Relaxed structures: amorphous Si80Zn12P8 oxide

A learned potential made each cell by melting and quenching, and DFT then relaxed it at 0 K.

A cell of the glass, with its volume free (O65P2Si28Zn4), relaxed in r2SCAN+rVV10:
99
Lattice="11.1652 0 0 0 11.1652 0 0 0 11.1652" pbc="T T T"
O 10.267 0.787 0.09
O 9.048 5.188 0.063
O 1.135 10.382 0.266
Si 0.697 0.734 0.358
O 4.46 5.28 0.734
O 5.716 9.28 0.704
Si 8.95 1.175 0.927
O 1.397 7.962 0.914
O 7.227 7.061 0.994
Si 3.019 4.692 1.261
O 8.104 11.148 1.491
Si 6.223 8.121 1.7
O 0.952 1.426 1.8
O 2.011 5.733 1.954
O 9.567 2.034 2.254
Si 1.541 7.225 2.334
O 3.245 3.584 2.436
O 5.078 7.335 2.499
O 7.004 8.962 2.871
Zn 6.948 11.095 2.893
Si 11.01 1.454 2.98
O 0.142 7.338 3.091
O 2.685 7.788 3.342
Zn 8.956 3.687 3.448
O 10.175 5.031 3.47
O 10.956 11.146 3.616
O 5.605 0.615 3.848
Si 4.085 7.095 3.766
O 8.828 7.318 3.792
Si 3.424 3.977 4.028
Si 10.241 6.516 3.998
O 0.052 2.546 4.115
O 3.969 5.501 4.05
Si 8 8.631 4.129
O 8.794 10.02 4.233
O 7.316 3.61 4.298
O 4.422 2.9 4.712
O 2.029 4.012 4.887
Si 10.18 10.542 4.94
Si 5.002 1.407 5.068
O 4.642 7.794 5.124
O 6.473 6.02 5.182
Si 0.856 3.044 5.437
Si 7.158 4.619 5.536
O 7.154 8.511 5.491
O 3.674 0.563 5.62
O 10.648 6.701 5.572
O 10.927 9.27 5.609
Si 6.034 7.408 5.866
O 9.882 0.523 5.96
O 1.585 1.765 6.123
O 8.64 4.937 6.159
O 6.058 1.444 6.337
O 10.909 3.695 6.408
Si 11.021 7.943 6.53
P 2.706 0.909 6.798
O 6.314 3.987 6.813
O 8.449 2.535 7.098
Si 9.447 3.881 7.083
O 1.339 7.669 7.091
Si 6.797 2.52 7.266
O 2.075 10.85 7.43
O 6.004 7.31 7.473
Zn 9.564 0.77 7.744
O 3.461 1.643 7.891
O 10.037 8.079 7.85
O 3.687 8.216 8.034
O 10.88 1.874 8.445
Si 2.237 7.642 8.416
O 1.734 3.609 8.648
O 9.406 4.421 8.601
Si 5.144 7.972 8.665
O 6.592 2.208 8.888
O 2.338 6.143 9.02
O 8.229 0.298 9.059
Zn 2.859 0.202 9.214
O 5.793 9.346 9.213
Si 0.658 2.642 9.409
O 4.289 4.5 9.365
Si 9.894 7.616 9.4
Si 2.663 4.632 9.472
O 1.66 8.637 9.544
O 10.801 6.268 9.669
P 7.297 1.181 9.822
O 8.347 7.239 9.772
Si 10.086 4.841 10.014
O 4.99 7.01 9.962
O 1.496 1.526 10.334
O 6.675 5.156 10.401
Si 5.096 5.451 10.408
O 6.202 0.393 10.542
O 11.007 3.609 10.47
O 10.447 8.707 10.483
Si 5.316 10.148 10.553
O 3.797 10.551 10.558
Si 7.807 6.199 10.918
Si 0.851 8.893 10.907
O 8.018 2.001 10.958
O 2.33 4.25 11.031

A cell of the glass, with its volume free (O68P4Si27Zn4), relaxed in r2SCAN+rVV10:
103
Lattice="11.412 0 0 0 11.412 0 0 0 11.412" pbc="T T T"
O 4.55 9.962 0.334
O 5.796 7.787 0.401
O 2.559 6.413 0.571
Si 3.946 0.088 0.666
O 8.696 8.537 0.706
O 5.362 2.975 0.894
Si 8.882 6.979 1.04
Si 8.06 9.977 0.976
O 0.883 3.19 1.203
O 2.436 11.41 1.2
O 10.476 6.681 1.318
P 5.321 8.972 1.263
O 1.526 9.008 1.744
O 6.616 9.697 1.739
O 4.887 0.615 1.857
O 9.107 10.787 1.854
Si 5.162 2.168 2.311
Zn 3.192 6.946 2.364
O 4.478 8.434 2.351
Si 1.685 10.493 2.353
O 8.486 6.365 2.535
O 0.206 11.168 2.631
Si 0.546 3.656 2.717
O 10.593 4.507 2.781
Si 10.088 6.029 2.811
O 3.739 2.698 2.931
O 4.304 5.316 2.911
Si 10.141 10.723 3.103
O 1.812 4.489 3.293
O 6.332 2.101 3.386
Si 3.401 4.146 3.544
O 0.324 2.345 3.611
O 10.297 9.234 3.728
O 2.563 10.528 3.697
O 9.31 0.233 4.161
O 10.635 6.708 4.153
O 5.252 10.309 4.199
Zn 6.189 0.506 4.322
O 3.244 7.005 4.455
Zn 4.938 6.104 4.645
Si 10.924 8.171 4.778
Si 3.778 10.406 4.769
O 1.082 8.312 5.041
Si 0.403 2.291 5.224
O 3.712 4.12 5.184
O 6.427 5.626 5.516
Si 2.536 7.882 5.603
O 3.716 0.361 5.668
Si 9.609 0.637 5.698
O 11.221 0.885 5.729
O 1.909 2.381 5.695
O 3.395 9.225 5.843
O 10.975 3.525 5.862
O 8.875 2.018 6.116
O 6.786 0.285 6.168
O 10.224 8.383 6.215
Si 2.962 3.341 6.418
O 8.745 4.727 6.428
Si 9.576 3.389 6.678
O 9.351 10.826 6.698
Si 7.365 5.521 6.769
O 2.454 7.061 7.024
Si 3.68 0.682 7.235
O 3.86 2.311 7.308
O 2.169 4.427 7.333
O 7.73 7.032 7.287
Si 10.14 9.556 7.327
O 6.663 9.492 7.426
P 6.457 11.035 7.448
Si 2.807 5.785 7.943
O 0.169 10.006 7.863
O 5.008 11.336 7.919
O 2.406 0.082 7.984
O 4.392 5.467 7.968
O 6.798 4.674 8.066
Si 7.641 8.357 8.16
O 9.87 3.143 8.259
O 9.104 8.991 8.449
O 7.371 0.132 8.571
O 0.139 1.12 8.645
Si 1.002 11.138 8.727
Si 5.467 4.772 8.967
Si 10.453 2.067 9.309
O 2.414 6.01 9.503
O 5.017 3.382 9.639
O 6.946 8.047 9.572
O 9.287 1.17 9.965
Si 7.794 0.621 10.062
O 5.665 5.79 10.206
O 1.202 10.628 10.205
O 6.785 1.745 10.543
O 2.216 3.092 10.459
O 0.744 7.497 10.527
O 11.063 2.917 10.561
Si 6.632 6.945 10.692
O 4.243 1.053 10.804
Si 5.292 2.325 10.821
P 1.628 6.325 10.812
O 0.67 5.065 10.987
O 7.734 10.741 11.022
P 0.979 3.502 11.099
O 7.98 6.273 11.307
Zn 1.116 9.185 11.325

A cell of the glass, with its volume free (O65P2Si28Zn4), relaxed in r2SCAN+rVV10:
99
Lattice="11.3879 0 0 0 11.3879 0 0 0 11.3879" pbc="T T T"
Si 10.602 3.563 0.032
O 2.539 2.612 0.1
O 4.605 4.146 0.25
Si 8.832 1.252 0.317
Si 1.369 1.562 0.42
O 9.183 2.841 0.398
O 7.247 1.13 0.605
O 4.737 1.577 0.86
O 9.816 8.991 0.922
O 11.223 4.337 1.301
O 4.602 6.514 1.415
O 9.565 0.337 1.471
Si 4.05 4.997 1.522
O 2.436 5.066 1.481
Si 6.086 1.373 1.702
O 7.657 9.899 1.835
Si 9.269 10.111 1.948
O 1.155 1.421 2.016
O 5.179 9.005 2.181
Si 1.024 4.861 2.251
Si 4.33 7.678 2.502
O 6.431 2.635 2.64
O 2.728 7.99 2.64
O 5.806 0.118 2.687
Si 6.345 9.983 2.735
O 0.562 6.332 2.802
O 4.533 4.341 2.945
O 1.269 3.722 3.378
O 9.866 10.183 3.416
Si 1.391 2.093 3.49
Si 1.602 7.285 3.602
Zn 9.994 0.676 3.693
Si 5.776 3.636 3.716
O 4.822 7.069 3.943
O 2.764 1.657 4.16
O 6.878 4.7 4.224
O 6.76 9.651 4.246
O 0.101 1.68 4.417
O 8.639 2.142 4.376
O 2.403 6.169 4.502
O 7.715 7.181 4.569
O 0.981 8.424 4.566
O 5.262 2.832 5.063
Si 3.796 6.647 5.133
Si 7.7 5.687 5.197
Zn 3.643 0.578 5.258
Si 7.231 8.54 5.298
O 9.162 5.115 5.541
O 8.788 0.14 5.629
Zn 11.114 3.033 5.727
P 8.575 1.698 5.816
O 3.441 8.003 5.928
O 10.628 7.17 5.982
Si 0.236 8.42 6.008
O 4.351 10.5 5.981
O 4.407 5.536 6.112
O 10.868 9.849 6.199
O 5.96 8.326 6.266
O 8.39 9.052 6.28
O 0.183 4.659 6.431
O 7.186 1.87 6.514
Si 10.348 5.672 6.541
Si 4.533 9.039 6.495
Si 9.356 10.289 6.537
Si 5.696 2.543 6.605
O 9.623 2.26 6.733
O 6.983 5.838 6.652
O 4.643 1.476 7.233
Si 5.559 5.424 7.238
O 1.193 8.257 7.318
O 5.668 3.843 7.571
O 9.198 10.898 8.002
O 9.817 5.895 8.072
O 4.396 8.854 8.128
O 5.184 6.404 8.5
O 2.856 0.273 8.766
Si 4.382 0.878 8.788
Si 1.484 7.951 8.874
O 0.22 0.087 8.97
O 2.923 7.127 9.085
P 4.387 7.623 9.078
Si 10.094 10.987 9.329
O 5.477 11.235 9.25
O 0.449 6.888 9.483
Si 10.402 6.105 9.564
O 1.738 9.364 9.619
Si 1.638 10.985 9.604
O 4.421 2.243 9.696
O 10.28 9.471 9.863
Zn 6.164 9.743 10.053
O 10.523 4.624 10.217
O 9.267 0.595 10.298
O 4.96 8.106 10.355
O 9.468 7.03 10.5
O 7.769 9.075 10.53
Si 9.245 8.614 10.811
O 1.675 0.116 11.149
O 0.108 2.252 11.07
Si 4.116 2.651 11.219

A cell of the glass, with its volume free (O64P2Si27Zn5), relaxed in r2SCAN+rVV10:
98
Lattice="11.6312 0 0 0 11.6312 0 0 0 11.6312" pbc="T T T"
Si 2.896 1.045 0.221
O 4.2 2.005 0.274
Si 4.342 3.623 0.263
O 5.89 3.954 0.634
O 8.178 11.309 0.584
O 7.763 2.168 0.83
O 10.548 5.361 0.792
O 10.968 1.944 1.059
Si 0.443 5.897 1.15
O 3.295 4.291 1.267
Zn 3.215 10.312 1.279
P 7.896 0.768 1.499
O 0.723 7.438 1.555
O 2.647 0.723 1.822
O 6.592 0.67 2.373
O 1.093 5.073 2.387
O 9.011 1.046 2.591
Si 10.526 1.646 2.565
O 1.982 9.526 2.597
O 4.644 10.392 2.635
Si 2.454 4.258 2.655
Si 1.435 8.024 2.895
O 11.546 0.539 3.133
Si 3.007 1.525 3.194
O 1.977 2.803 3.178
O 6.813 4.908 3.225
O 7.27 10.02 3.162
Si 6.004 11.025 3.242
O 4.479 2.038 3.377
O 2.799 7.287 3.352
O 7.723 7.465 3.427
O 10.535 2.95 3.548
Zn 5.529 3.582 3.62
O 3.457 4.873 3.767
O 9.729 9.206 3.892
Si 6.766 6.273 4.033
Si 8.116 8.926 3.971
Zn 3.302 9.848 4.021
O 5.238 6.857 4.142
O 0.367 7.871 4.141
O 2.394 0.39 4.25
Si 0.779 0.149 4.423
Si 3.721 6.385 4.36
Si 11.059 9.037 4.795
O 0.467 10.27 4.804
O 5.7 11.43 4.796
Si 10.234 3.36 5.072
O 9.435 4.734 5.248
O 5.521 4.052 5.483
O 7.728 9.133 5.538
O 7.333 6.251 5.592
O 0.312 1.018 5.67
O 9.267 2.149 5.664
O 3.97 9.641 5.711
O 3.239 6.507 5.871
O 11.571 3.493 6.01
Si 4.916 10.853 6.134
Si 8.462 5.444 6.346
O 10.661 8.822 6.346
O 8.372 11.612 6.277
O 6.881 1.957 6.415
P 8.323 1.461 6.669
Si 0.63 2.198 6.711
Si 6.259 3.493 6.712
Zn 1.725 6.331 6.708
Si 7.663 10.161 6.759
O 4.029 0.373 6.874
O 2.212 2.294 7.054
O 7.694 4.25 7.23
O 6.142 10.466 7.175
O 9.316 6.288 7.398
O 0.328 6.052 7.704
Si 10.255 9.339 7.849
Si 2.994 1.079 7.874
O 8.658 9.65 7.917
O 11.46 1.743 8.04
O 5.352 3.486 8.021
O 8.72 1.715 8.096
O 11.067 10.67 8.257
Si 10.6 6.524 8.373
O 1.801 0.145 8.492
Si 0.203 0.342 8.808
O 10.601 8.092 8.811
Zn 8.445 3.348 9.014
O 3.844 1.669 9.115
Si 4.895 2.856 9.414
O 10.321 5.599 9.674
O 6.272 2.391 10.178
O 11.388 0.641 10.341
O 4.16 4.003 10.318
O 11.132 3.314 10.55
O 8.189 4.051 10.68
Si 11.062 4.894 10.907
Si 0.058 1.956 11.25
O 0.956 5.495 11.259
O 3.061 11.204 11.265
O 1.669 2.008 11.372
Si 7.06 3.189 11.415

A cell of the glass, with its volume free (O67P4Si27Zn3), relaxed in r2SCAN+rVV10:
101
Lattice="11.418 0 0 0 11.418 0 0 0 11.418" pbc="T T T"
O 10.612 7.992 0.014
Si 1.936 1.993 0.145
Si 6.895 1.495 0.155
O 8.387 0.743 0.325
Si 1.831 4.813 0.377
O 0.614 5.886 0.365
Si 1.922 10.553 0.45
O 1.198 0.584 0.47
O 5.957 8.802 0.45
Si 4.817 7.628 0.584
O 3.458 1.843 0.759
O 1.296 3.326 0.812
O 7.833 5.431 0.77
O 5.774 0.592 0.875
O 7.078 2.923 0.861
O 9.844 10.271 0.947
O 3.406 10.672 1.131
O 0.973 9.505 1.237
O 3.013 5.343 1.292
Si 10.864 8.993 1.259
Si 4.25 0.606 1.427
Si 7.98 4.065 1.605
O 9.499 3.529 1.865
O 4.436 7.362 2.118
Si 3.913 5.859 2.515
O 10.416 8.464 2.692
O 5.118 4.885 2.825
O 4.375 0.76 3.045
O 7.81 4.293 3.241
O 9.352 11.284 3.439
O 1.317 0.267 3.491
O 10.664 2.144 3.545
Si 9.38 3.434 3.545
O 1.954 3.77 3.495
O 2.877 6.063 3.795
Zn 1.21 2.101 3.889
Zn 6.391 5.407 4.045
P 9.684 1.065 4.191
O 8.548 2.162 4.343
Si 10.889 8.454 4.253
O 0.951 9.114 4.301
P 4.195 0.262 4.492
O 10.145 4.462 4.539
P 2.436 4.76 4.54
O 3.314 10.397 4.527
Si 1.631 10.557 4.56
O 10.929 6.915 4.669
O 5.622 11.274 4.924
O 6.741 6.817 5.127
O 9.869 9.163 5.283
O 3.662 1.327 5.358
O 3.549 4.285 5.412
O 1.222 5.161 5.43
Si 11.043 5.498 5.382
O 10.255 0.777 5.624
O 1.056 2.212 5.981
O 7.68 10.378 6.142
O 1.179 10.982 6.077
Si 0.295 0.884 6.426
Si 6.17 10.829 6.405
Zn 2.954 2.736 6.455
Si 8.871 9.345 6.525
Si 7.036 6.867 6.678
O 10.615 5.566 6.928
O 5.154 9.677 6.882
O 8.189 7.978 7.031
O 7.596 5.443 7.195
O 6.105 0.609 7.491
O 5.71 7.215 7.594
O 9.675 10.005 7.789
O 7.038 3.01 7.892
O 11.21 0.773 7.973
O 3.223 3.435 8.119
Si 5.057 8.601 8.08
O 8.556 0.918 8.382
Si 7.053 1.508 8.435
Si 7.769 4.369 8.357
Si 10.693 4.916 8.41
Si 9.881 0.029 8.473
O 0.574 3.992 8.575
O 9.337 4.043 8.619
O 3.527 8.477 8.593
Si 2.06 3.588 9.153
O 5.995 9.206 9.279
O 10.628 6.107 9.522
O 7.082 4.871 9.734
O 1.294 7.61 9.807
Si 2.619 8.518 9.935
O 6.587 1.509 9.995
O 1.893 2.171 9.971
O 10.09 11.216 10.117
O 2.407 4.716 10.285
O 2.146 10.027 10.34
O 7.656 7.393 10.401
Si 6.891 8.808 10.545
Si 0.087 6.888 10.621
O 8.021 9.985 10.655
Si 7.015 5.966 10.894
O 3.496 7.984 11.175
P 9.09 10.909 11.233
O 5.488 6.304 11.312

A cell of the glass, with its volume free (O66P2Si28Zn5), relaxed in r2SCAN+rVV10:
101
Lattice="11.5891 0 0 0 11.5891 0 0 0 11.5891" pbc="T T T"
O 0.588 4.964 0.222
O 7.747 4.185 0.282
O 11.492 7.445 0.826
Zn 4.693 6.35 0.913
Si 10.347 11.483 0.865
Si 0.536 8.917 0.952
O 1.92 1.988 1.126
Si 7.285 0.207 1.245
Si 2.811 0.549 1.194
O 10.977 10.049 1.166
O 7.034 1.815 1.29
Si 0.078 5.946 1.396
O 8.858 11.509 1.42
Si 7.542 3.281 1.6
O 11.107 1.116 1.726
O 4.233 0.571 1.88
O 10.183 5.507 1.865
P 0.922 1.466 2.241
O 3.638 5.595 2.189
O 6.257 6.622 2.156
O 1.474 8.92 2.265
O 1.694 0.096 2.401
O 8.899 3.315 2.522
O 6.417 4.105 2.477
O 6.485 11.191 2.523
O 1.044 5.78 2.662
Si 9.465 4.749 3.07
P 6.633 5.535 3.081
Si 5.083 0.051 3.196
Si 2.554 5.86 3.297
O 0.842 2.394 3.391
O 8.139 5.632 3.473
Si 1.469 8.486 3.839
O 2.59 7.338 4.01
O 4.344 10.423 3.979
O 5.183 1.303 4.231
O 11.564 7.973 4.281
O 10.393 4.622 4.378
O 5.882 5.488 4.409
O 2.608 4.802 4.532
Zn 10.108 9.12 4.565
Zn 11.095 2.817 4.667
O 1.861 9.785 4.716
O 9.277 10.73 4.678
Si 3.231 10.483 5.204
Zn 10.706 6.381 5.306
O 2.983 0.5 5.43
O 9.167 7.579 5.5
Si 4.29 1.463 5.607
O 10.356 1.573 5.795
O 3.905 2.991 5.868
Si 3.273 4.479 5.966
Si 5.967 5.617 6.053
O 7.425 9.474 6.079
Si 8.531 10.706 6.099
O 4.418 5.53 6.427
O 6.682 6.983 6.415
Si 7.938 7.99 6.504
O 7.705 0.439 6.561
O 3.758 9.803 6.564
O 6.77 4.372 6.675
O 5.108 0.836 6.841
O 11.544 6.093 6.985
O 11.534 3.415 7.146
O 2.193 4.565 7.136
Si 10.302 2.33 7.185
O 9.588 10.279 7.288
O 9.007 3.284 7.373
O 2.056 7.996 7.436
Si 6.51 0.741 7.618
Si 0.678 4.784 7.594
Si 7.51 3.576 7.865
Si 3.2 9.001 7.875
O 8.45 8.059 8.045
Zn 0.362 7.773 8.055
O 6.756 2.21 8.242
O 10.454 1.367 8.488
O 4.44 8.244 8.61
Si 9.421 9.279 8.588
O 6.426 11.242 8.806
O 2.646 10.099 9.011
O 10.801 8.703 9.107
O 7.597 4.434 9.243
O 0.678 4.994 9.204
O 8.644 10.129 9.758
Si 7.071 10.388 10.031
Si 10.381 1.701 10.056
Si 4.975 8.178 10.146
O 6.396 8.949 10.187
O 8.952 2.412 10.409
O 9.924 4.844 10.442
O 11.54 2.77 10.463
Si 8.542 4.002 10.476
Si 11.492 4.395 10.476
Si 2.68 9.969 10.616
O 5.04 6.724 10.772
O 10.548 0.355 10.928
O 3.965 9.114 11.07
O 1.356 9.262 11.208
O 6.828 11.23 11.405
O 2.748 11.431 11.367
